Relaxed structures: Cmcm KCuO2(110) on I-42d CuInS2(101)

2 cells of KCuO2(110) on 2 of CuInS2(101), with [001] along [010]; the film is strained by +1.7% and +0.2% in the plane and −0.4% along its normal. The learned potential PET-MAD placed the film on the substrate, for up to three pairs of terminations. DFT then relaxed up to 6 Å on each side of the interface, with the rest of the substrate held and the rest of the film rigid, and the same atoms of each slab alone.

The interface (44 Cu, 20 In, 24 K, 48 O and 40 S atoms), relaxed in r2SCAN+rVV10:
176
Lattice="5.4971 0 0 0 12.3887 0 0 0 61.44" pbc="T T F"
S 1.465 2.058 6.943
S 4.213 8.253 6.943
Cu 5.491 0.662 7.58
Cu 2.743 6.857 7.58
Cu 0.31 3.42 8.231
Cu 3.058 9.614 8.231
S 1.242 5.568 8.41
S 3.99 11.762 8.41
In 2.645 1.441 8.991
In 5.393 7.635 8.991
S 4.224 3.237 9.775
S 1.476 9.432 9.775
In 2.75 5.154 10.359
In 0.001 11.348 10.359
S 1.394 0.859 11.098
S 4.143 7.053 11.098
Cu 0.013 2.629 11.581
Cu 2.761 8.823 11.581
S 1.215 4.486 12.193
S 3.963 10.68 12.193
Cu 2.748 0.145 12.809
Cu 0 6.339 12.809
S 4.123 1.927 13.281
S 1.374 8.122 13.281
In 2.748 3.852 14.04
In 0 10.046 14.04
S 4.282 5.705 14.656
S 1.534 11.899 14.656
In 0 1.364 15.272
In 2.748 7.559 15.272
S 1.374 3.289 16.031
S 4.123 9.483 16.031
Cu 0 5.071 16.503
Cu 2.748 11.266 16.503
S 3.963 0.73 17.119
S 1.215 6.925 17.119
Cu 2.748 2.584 17.735
Cu 0 8.778 17.735
S 4.123 4.367 18.208
S 1.374 10.561 18.208
In 0 0.097 18.966
In 2.748 6.291 18.966
S 1.534 1.95 19.582
S 4.282 8.144 19.582
In 0 3.803 20.198
In 2.748 9.998 20.198
S 1.374 5.728 20.957
S 4.123 11.922 20.957
Cu 2.748 1.316 21.43
Cu 0 7.51 21.43
S 3.963 3.17 22.046
S 1.215 9.364 22.046
Cu 2.748 5.023 22.661
Cu 0 11.217 22.661
S 1.374 0.611 23.134
S 4.123 6.806 23.134
In 0 2.536 23.893
In 2.748 8.73 23.893
S 1.534 4.389 24.509
S 4.282 10.584 24.509
In 2.748 0.048 25.124
In 0 6.243 25.124
S 4.113 1.981 25.889
S 1.389 8.162 25.865
Cu 0.021 9.93 26.35
Cu 2.665 3.703 26.438
S 3.908 5.587 26.899
S 1.17 11.832 26.922
Cu 5.459 1.289 27.637
Cu 2.754 7.456 27.602
S 4.171 9.211 28.046
S 1.38 2.998 28.217
In 2.803 11.203 28.668
In 5.424 4.955 28.766
S 1.42 6.816 29.333
S 4.258 0.643 29.48
In 0.009 8.697 30.105
In 2.862 2.532 30.264
S 1.789 10.29 30.631
S 3.971 4.66 30.704
K 0.482 12.36 32.131
O 2.025 2.18 32.239
K 0.927 5.957 32.213
O 4.989 8.316 32.187
O 4.685 1.98 32.687
O 2.245 8.051 32.812
Cu 0.879 9.215 33.13
Cu 3.596 9.245 33.086
Cu 0.595 3.05 33.155
Cu 3.369 3.096 33.209
O 4.99 10.337 33.596
O 1.965 4.107 33.786
O 2.235 10.147 33.927
O 4.763 3.961 34.016
K 3.472 0.039 34.352
K 3.502 6.242 34.366
K 0.718 10.509 36.073
K 0.751 4.328 36.155
O 2.138 0.303 36.716
O 4.838 0.301 36.719
O 2.141 6.493 36.735
O 4.839 6.498 36.722
Cu 0.74 1.375 37.21
Cu 3.489 1.428 37.225
Cu 0.74 7.569 37.21
Cu 3.489 7.622 37.225
O 2.09 2.49 37.722
O 4.887 2.492 37.72
O 2.09 8.684 37.722
O 4.887 8.686 37.72
K 3.486 4.681 38.383
K 3.486 10.875 38.383
K 0.74 2.817 40.064
K 0.74 9.011 40.064
O 2.14 5.008 40.727
O 4.838 5.01 40.723
O 2.14 11.202 40.727
O 4.838 11.204 40.723
Cu 0.74 6.069 41.228
Cu 3.489 6.123 41.243
Cu 0.74 12.264 41.228
Cu 3.489 12.317 41.243
O 2.09 0.99 41.74
O 4.887 0.992 41.738
O 2.09 7.184 41.74
O 4.887 7.187 41.738
K 3.486 3.181 42.4
K 3.486 9.376 42.4
K 0.74 1.317 44.081
K 0.74 7.511 44.081
O 2.14 3.508 44.745
O 4.838 3.51 44.74
O 2.14 9.703 44.745
O 4.838 9.704 44.74
Cu 0.74 4.57 45.245
Cu 0.74 10.764 45.245
Cu 3.489 4.623 45.261
Cu 3.489 10.818 45.261
O 2.09 5.685 45.757
O 4.887 5.687 45.755
O 2.09 11.879 45.757
O 4.887 11.882 45.755
K 3.486 1.682 46.418
K 3.486 7.876 46.418
K 0.74 6.012 48.099
K 0.74 12.206 48.099
O 2.14 2.009 48.762
O 4.838 2.011 48.758
O 2.14 8.203 48.762
O 4.838 8.205 48.758
Cu 0.74 3.071 49.263
Cu 3.489 3.124 49.278
Cu 0.74 9.265 49.263
Cu 3.489 9.318 49.278
O 2.09 4.186 49.775
O 4.887 4.188 49.773
O 2.09 10.38 49.775
O 4.887 10.382 49.773
K 3.487 0.143 50.508
K 3.487 6.337 50.508
K 0.74 4.321 52.134
K 0.74 10.516 52.134
O 2.131 0.201 53.062
O 4.848 0.202 53.063
O 2.131 6.396 53.062
O 4.848 6.397 53.063
Cu 0.741 1.349 53.382
Cu 3.489 1.386 53.377
Cu 0.741 7.543 53.382
Cu 3.489 7.581 53.377
O 2.096 2.53 53.656
O 4.882 2.529 53.66
O 2.096 8.725 53.656
O 4.882 8.723 53.66
K 3.488 4.545 54.474
K 3.488 10.739 54.474

The strained slab of Cmcm KCuO2(110) alone (24 Cu, 24 K and 48 O atoms), relaxed in r2SCAN+rVV10:
96
Lattice="5.4971 0 0 0 12.3887 0 0 0 35.84" pbc="T T F"
K 0.739 6.134 6.72
K 0.739 12.327 6.721
O 2.128 1.938 7.526
O 4.847 1.938 7.525
O 2.128 8.132 7.526
O 4.847 8.133 7.525
Cu 0.739 3.082 7.81
Cu 3.487 3.119 7.808
Cu 0.739 9.276 7.811
Cu 3.487 9.313 7.808
O 2.093 4.27 8.123
O 4.882 4.27 8.123
O 2.093 10.464 8.124
O 4.882 10.463 8.124
K 3.49 0.139 9.031
K 3.489 6.334 9.031
K 0.744 4.336 10.663
K 0.744 10.53 10.664
O 2.146 0.272 11.421
O 4.846 0.273 11.418
O 2.145 6.466 11.421
O 4.846 6.467 11.418
Cu 0.747 1.351 11.892
Cu 3.497 1.405 11.907
Cu 0.747 7.546 11.892
Cu 3.497 7.599 11.907
O 2.097 2.466 12.404
O 4.894 2.469 12.402
O 2.097 8.661 12.404
O 4.894 8.663 12.402
K 3.494 4.658 13.065
K 3.494 10.852 13.065
K 0.748 2.793 14.745
K 0.748 8.988 14.745
O 2.147 4.985 15.409
O 4.846 4.986 15.404
O 2.147 11.179 15.409
O 4.846 11.181 15.404
Cu 0.747 6.046 15.91
Cu 3.497 6.099 15.925
Cu 0.747 12.241 15.91
Cu 3.497 12.294 15.925
O 2.097 0.967 16.422
O 4.894 0.969 16.419
O 2.097 7.161 16.422
O 4.894 7.164 16.419
K 3.494 3.158 17.082
K 3.494 9.352 17.082
K 0.748 1.294 18.763
K 0.748 7.488 18.763
O 2.147 3.485 19.426
O 4.846 3.487 19.422
O 2.147 9.68 19.426
O 4.846 9.681 19.422
Cu 0.747 4.547 19.927
Cu 3.497 4.6 19.942
Cu 0.747 10.741 19.927
Cu 3.497 10.794 19.942
O 2.097 5.662 20.439
O 4.894 5.664 20.437
O 2.097 11.856 20.439
O 4.894 11.858 20.437
K 3.494 1.659 21.1
K 3.494 7.853 21.1
K 0.748 5.989 22.781
K 0.748 12.183 22.781
O 2.147 1.986 23.444
O 4.846 1.988 23.44
O 2.147 8.18 23.444
O 4.846 8.182 23.44
Cu 0.747 3.047 23.945
Cu 0.747 9.242 23.945
Cu 3.497 3.101 23.96
Cu 3.497 9.295 23.96
O 2.097 4.163 24.457
O 4.894 4.165 24.455
O 2.097 10.357 24.457
O 4.894 10.359 24.455
K 3.494 0.119 25.189
K 3.494 6.314 25.189
K 0.748 4.298 26.815
K 0.748 10.493 26.815
O 2.138 0.178 27.744
O 4.855 0.179 27.744
O 2.138 6.373 27.744
O 4.855 6.373 27.744
Cu 0.748 1.326 28.064
Cu 3.497 1.363 28.059
Cu 0.748 7.52 28.064
Cu 3.497 7.558 28.059
O 2.104 2.507 28.338
O 4.889 2.506 28.342
O 2.104 8.702 28.338
O 4.889 8.7 28.342
K 3.496 4.522 29.156
K 3.496 10.716 29.156

The interface (44 Cu, 20 In, 24 K, 48 O and 40 S atoms), relaxed in r2SCAN+rVV10:
176
Lattice="5.4971 0 0 0 12.3887 0 0 0 61.44" pbc="T T F"
S 1.353 5.666 6.82
S 4.101 11.86 6.82
S 4.359 3.288 8.02
S 1.611 9.483 8.02
In 3.139 1.217 8.104
In 0.39 7.411 8.104
In 2.766 5.019 8.685
In 0.017 11.214 8.685
S 1.266 0.827 9.602
S 4.014 7.021 9.602
Cu 5.394 2.672 9.96
Cu 2.646 8.867 9.96
S 1.237 4.461 10.604
S 3.985 10.655 10.604
Cu 2.767 0.115 11.206
Cu 0.018 6.309 11.206
S 4.109 1.922 11.716
S 1.361 8.117 11.716
In 2.748 3.852 12.464
In 0 10.046 12.464
S 4.282 5.705 13.079
S 1.534 11.899 13.079
In 0 1.364 13.695
In 2.748 7.559 13.695
S 1.374 3.289 14.454
S 4.123 9.483 14.454
Cu 0 5.071 14.927
Cu 2.748 11.266 14.927
S 3.963 0.73 15.543
S 1.215 6.925 15.543
Cu 2.748 2.584 16.159
Cu 0 8.778 16.159
S 4.123 4.367 16.631
S 1.374 10.561 16.631
In 0 0.097 17.39
In 2.748 6.291 17.39
S 1.534 1.95 18.006
S 4.282 8.144 18.006
In 0 3.803 18.622
In 2.748 9.998 18.622
S 1.374 5.728 19.38
S 4.123 11.922 19.38
Cu 2.748 1.316 19.853
Cu 0 7.51 19.853
S 3.963 3.17 20.469
S 1.215 9.364 20.469
Cu 2.748 5.023 21.085
Cu 0 11.217 21.085
S 1.374 0.611 21.558
S 4.123 6.806 21.558
In 0 2.536 22.316
In 2.748 8.73 22.316
S 1.534 4.389 22.932
S 4.282 10.584 22.932
In 2.748 0.048 23.548
In 0 6.243 23.548
S 4.123 1.972 24.307
S 1.374 8.167 24.307
Cu 2.748 3.755 24.779
Cu 0 9.95 24.779
S 3.963 5.609 25.395
S 1.215 11.803 25.395
Cu 0.025 1.29 26.008
Cu 2.756 7.47 26.002
S 1.403 3.061 26.514
S 4.135 9.245 26.463
In 5.472 4.939 27.248
In 2.757 11.141 27.225
S 4.212 0.685 27.806
S 1.479 6.831 27.801
In 5.452 8.681 28.508
In 2.659 2.494 28.6
Cu 0.371 0.279 29.183
Cu 3.13 6.404 29.202
S 1.341 10.645 29.225
S 4.151 4.406 29.325
S 3.989 8.11 30.326
S 1.369 1.736 30.509
Cu 5.484 3.478 30.847
Cu 2.544 9.743 30.831
K 4.077 0.003 32.038
K 4.042 6.08 32.473
O 2.599 10.199 32.702
O 5.471 3.937 32.754
O 5.386 10.263 32.947
O 2.681 4.011 33.054
Cu 1.234 9.094 33.313
Cu 4.002 9.14 33.328
Cu 1.333 2.823 33.355
Cu 4.066 2.878 33.356
O 5.413 1.717 33.762
O 2.633 8.005 33.791
O 2.733 1.759 33.875
O 5.361 8.04 33.887
K 1.286 5.844 34.503
K 1.311 12.011 34.467
K 4.069 1.505 36.197
K 4.023 7.739 36.2
O 5.445 5.559 36.846
O 2.648 5.561 36.855
O 2.649 11.753 36.853
O 5.449 11.755 36.861
Cu 1.3 4.429 37.343
Cu 4.048 4.482 37.328
Cu 1.3 10.623 37.343
Cu 4.048 10.676 37.328
O 2.697 3.365 37.838
O 5.397 3.367 37.84
O 2.697 9.559 37.838
O 5.397 9.561 37.84
K 1.296 1.176 38.501
K 1.296 7.37 38.501
K 4.048 3.04 40.182
K 4.048 9.234 40.182
O 2.649 0.847 40.841
O 5.447 0.848 40.845
O 2.649 7.041 40.841
O 5.447 7.043 40.845
Cu 4.048 5.981 41.346
Cu 4.048 12.175 41.346
Cu 1.3 5.928 41.361
Cu 1.3 12.122 41.361
O 2.697 4.864 41.855
O 5.397 4.866 41.858
O 2.697 11.058 41.855
O 5.397 11.06 41.858
K 1.296 2.675 42.518
K 1.296 8.869 42.518
K 4.048 4.539 44.199
K 4.048 10.733 44.199
O 2.649 2.346 44.858
O 5.447 2.348 44.862
O 2.649 8.541 44.858
O 5.447 8.542 44.862
Cu 1.3 1.233 45.379
Cu 4.048 1.286 45.363
Cu 1.3 7.428 45.379
Cu 4.048 7.481 45.363
O 2.697 0.169 45.873
O 5.397 0.171 45.875
O 2.697 6.363 45.873
O 5.397 6.365 45.875
K 1.296 4.174 46.536
K 1.296 10.369 46.536
K 4.048 6.039 48.217
K 4.048 12.233 48.217
O 2.649 3.846 48.876
O 5.447 3.847 48.88
O 2.649 10.04 48.876
O 5.447 10.042 48.88
Cu 1.3 2.733 49.396
Cu 4.048 2.786 49.381
Cu 1.3 8.927 49.396
Cu 4.048 8.98 49.381
O 2.697 1.668 49.891
O 5.397 1.671 49.893
O 2.697 7.863 49.891
O 5.397 7.865 49.893
K 1.297 5.714 50.625
K 1.297 11.908 50.625
K 4.048 1.535 52.252
K 4.048 7.729 52.252
O 2.658 5.654 53.181
O 5.438 5.655 53.18
O 2.658 11.848 53.181
O 5.438 11.849 53.18
Cu 1.3 4.47 53.495
Cu 4.048 4.507 53.499
Cu 1.3 10.664 53.495
Cu 4.048 10.702 53.499
O 2.692 3.327 53.778
O 5.404 3.326 53.774
O 2.692 9.522 53.778
O 5.404 9.52 53.774
K 1.299 1.312 54.592
K 1.299 7.506 54.592
